Relaxed surfaces of FeCo3Ga2 (P4/mmm)

Miller indices refer to the conventional cell with roughly a = 2.9 Å, c = 8.6 Å. A slab's termination, or an adsorbate's site, needn't be the most stable one. Unless it was free, the lattice is the bulk crystal's, which may come from another functional.

A (110) slab (15 Co, 5 Fe and 10 Ga atoms, net moment 24 μB), relaxed in RPBE:
30
Lattice="4.1087 0 0 0 8.6731 0 0 0 22.3575" pbc="T T F"
Ga 0 2.853 6.847
Ga 0 5.82 6.847
Fe 0 0 7.109
Co 2.054 4.337 7.125
Co 2.054 1.419 7.169
Co 2.054 7.254 7.169
Fe 2.054 0 9.111
Co 0 1.385 9.125
Ga 2.054 2.888 9.124
Co 0 4.337 9.15
Ga 2.054 5.785 9.124
Co 0 7.288 9.125
Fe 0 0 11.179
Co 2.054 1.384 11.179
Ga 0 2.866 11.179
Co 2.054 4.337 11.179
Ga 0 5.807 11.179
Co 2.054 7.289 11.179
Fe 2.054 0 13.246
Co 0 1.385 13.233
Ga 2.054 2.888 13.233
Co 0 4.337 13.207
Ga 2.054 5.785 13.233
Co 0 7.288 13.233
Fe 0 0 15.249
Co 2.054 1.419 15.188
Co 2.054 4.337 15.232
Co 2.054 7.254 15.188
Ga 0 2.853 15.51
Ga 0 5.82 15.51

A (110) slab with O added as an adsorbate (30 Co, 10 Fe, 20 Ga and 1 O atoms, net moment 49.2 μB), relaxed in RPBE with the first 36 atoms held:
61
Lattice="8.2175 0 0 0 8.6731 0 0 0 22.3575" pbc="T T F"
Ga 0 2.853 5.597
Ga 4.109 2.853 5.597
Ga 0 5.82 5.597
Ga 4.109 5.82 5.597
Fe 0 0 5.859
Fe 4.109 0 5.859
Co 2.054 1.419 5.919
Co 6.163 1.419 5.919
Co 2.054 4.337 5.875
Co 6.163 4.337 5.875
Co 2.054 7.254 5.919
Co 6.163 7.254 5.919
Fe 2.054 0 7.861
Fe 6.163 0 7.861
Co 0 1.385 7.875
Co 4.109 1.385 7.875
Ga 2.054 2.888 7.874
Ga 6.163 2.888 7.874
Co 0 4.337 7.9
Co 4.109 4.337 7.9
Ga 2.054 5.785 7.874
Ga 6.163 5.785 7.874
Co 0 7.288 7.875
Co 4.109 7.288 7.875
Fe 0 0 9.929
Fe 4.109 0 9.929
Co 2.054 1.384 9.929
Co 6.163 1.384 9.929
Ga 0 2.866 9.929
Ga 4.109 2.866 9.929
Co 2.054 4.337 9.929
Co 6.163 4.337 9.929
Ga 0 5.807 9.929
Ga 4.109 5.807 9.929
Co 2.054 7.289 9.929
Co 6.163 7.289 9.929
Co 0.004 4.337 11.934
Co 4.113 4.337 11.941
Fe 2.061 0 11.975
Fe 6.184 0 12.004
Co 0.01 1.381 12.004
Co 4.112 1.382 11.995
Ga 2.06 2.872 11.982
Ga 6.166 2.884 11.97
Ga 2.06 5.802 11.982
Ga 6.166 5.789 11.97
Co 0.01 7.292 12.004
Co 4.112 7.291 11.995
Co 6.171 1.424 13.941
Co 2.064 4.337 13.937
Co 6.171 7.249 13.941
Fe 4.171 0 14.018
Co 2.063 1.445 14.023
Co 6.14 4.337 13.954
Co 2.063 7.228 14.023
Fe 8.181 0 14.089
Ga 8.199 2.908 14.216
Ga 8.199 5.765 14.216
Ga 4.12 2.858 14.25
Ga 4.12 5.815 14.25
O 1.586 0 15.131

A (110) slab with O added as an adsorbate (30 Co, 10 Fe, 20 Ga and 1 O atoms, net moment 49.4 μB), relaxed in RPBE with the first 36 atoms held:
61
Lattice="8.2175 0 0 0 8.6731 0 0 0 22.3575" pbc="T T F"
Ga 0 2.853 5.597
Ga 4.109 2.853 5.597
Ga 0 5.82 5.597
Ga 4.109 5.82 5.597
Fe 0 0 5.859
Fe 4.109 0 5.859
Co 2.054 1.419 5.919
Co 6.163 1.419 5.919
Co 2.054 4.337 5.875
Co 6.163 4.337 5.875
Co 2.054 7.254 5.919
Co 6.163 7.254 5.919
Fe 2.054 0 7.861
Fe 6.163 0 7.861
Co 0 1.385 7.875
Co 4.109 1.385 7.875
Ga 2.054 2.888 7.874
Ga 6.163 2.888 7.874
Co 0 4.337 7.9
Co 4.109 4.337 7.9
Ga 2.054 5.785 7.874
Ga 6.163 5.785 7.874
Co 0 7.288 7.875
Co 4.109 7.288 7.875
Fe 0 0 9.929
Fe 4.109 0 9.929
Co 2.054 1.384 9.929
Co 6.163 1.384 9.929
Ga 0 2.866 9.929
Ga 4.109 2.866 9.929
Co 2.054 4.337 9.929
Co 6.163 4.337 9.929
Ga 0 5.807 9.929
Ga 4.109 5.807 9.929
Co 2.054 7.289 9.929
Co 6.163 7.289 9.929
Ga 2.054 2.892 11.95
Co 4.123 4.337 11.936
Co 8.203 4.337 11.936
Ga 2.054 5.782 11.95
Fe 2.054 0 11.969
Fe 6.163 0 12.016
Co 0.012 1.378 12.009
Co 4.096 1.378 12.009
Ga 6.163 2.868 11.98
Ga 6.163 5.805 11.98
Co 0.012 7.295 12.009
Co 4.096 7.295 12.009
Co 2.054 4.337 13.919
Co 6.163 4.337 13.947
Co 6.163 1.378 13.96
Co 2.054 1.571 13.987
Co 2.054 7.102 13.987
Co 6.163 7.295 13.96
Fe 0.041 0 14.088
Fe 4.068 0 14.088
Ga 4.147 2.887 14.236
Ga 8.179 2.887 14.236
Ga 4.147 5.786 14.236
Ga 8.179 5.786 14.236
O 2.054 0 14.993

A (110) slab (30 Co, 10 Fe and 20 Ga atoms, net moment 48.2 μB), relaxed in RPBE with the first 36 atoms held:
60
Lattice="8.2175 0 0 0 8.6731 0 0 0 22.3575" pbc="T T F"
Ga 0 2.853 5.597
Ga 4.109 2.853 5.597
Ga 0 5.82 5.597
Ga 4.109 5.82 5.597
Fe 0 0 5.859
Fe 4.109 0 5.859
Co 2.054 1.419 5.919
Co 6.163 1.419 5.919
Co 2.054 4.337 5.875
Co 6.163 4.337 5.875
Co 2.054 7.254 5.919
Co 6.163 7.254 5.919
Fe 2.054 0 7.861
Fe 6.163 0 7.861
Co 0 1.385 7.875
Co 4.109 1.385 7.875
Ga 2.054 2.888 7.874
Ga 6.163 2.888 7.874
Co 0 4.337 7.9
Co 4.109 4.337 7.9
Ga 2.054 5.785 7.874
Ga 6.163 5.785 7.874
Co 0 7.288 7.875
Co 4.109 7.288 7.875
Fe 0 0 9.929
Fe 4.109 0 9.929
Co 2.054 1.384 9.929
Co 6.163 1.384 9.929
Ga 0 2.866 9.929
Ga 4.109 2.866 9.929
Co 2.054 4.337 9.929
Co 6.163 4.337 9.929
Ga 0 5.807 9.929
Ga 4.109 5.807 9.929
Co 2.054 7.289 9.929
Co 6.163 7.289 9.929
Fe 2.054 0 11.998
Fe 6.163 0 11.997
Co 0 1.385 11.983
Co 4.109 1.384 11.983
Ga 2.055 2.887 11.982
Ga 6.163 2.887 11.982
Co 0.001 4.337 11.956
Co 4.109 4.337 11.956
Ga 2.055 5.786 11.982
Ga 6.163 5.786 11.982
Co 0 7.288 11.983
Co 4.109 7.289 11.983
Co 2.053 1.421 13.936
Co 6.163 1.419 13.939
Co 2.053 7.252 13.936
Co 6.163 7.254 13.939
Fe 0.001 0 13.996
Fe 4.108 0 13.997
Co 2.055 4.337 13.98
Co 6.162 4.337 13.977
Ga -0.001 2.857 14.259
Ga 4.109 2.853 14.261
Ga -0.001 5.816 14.259
Ga 4.109 5.82 14.261
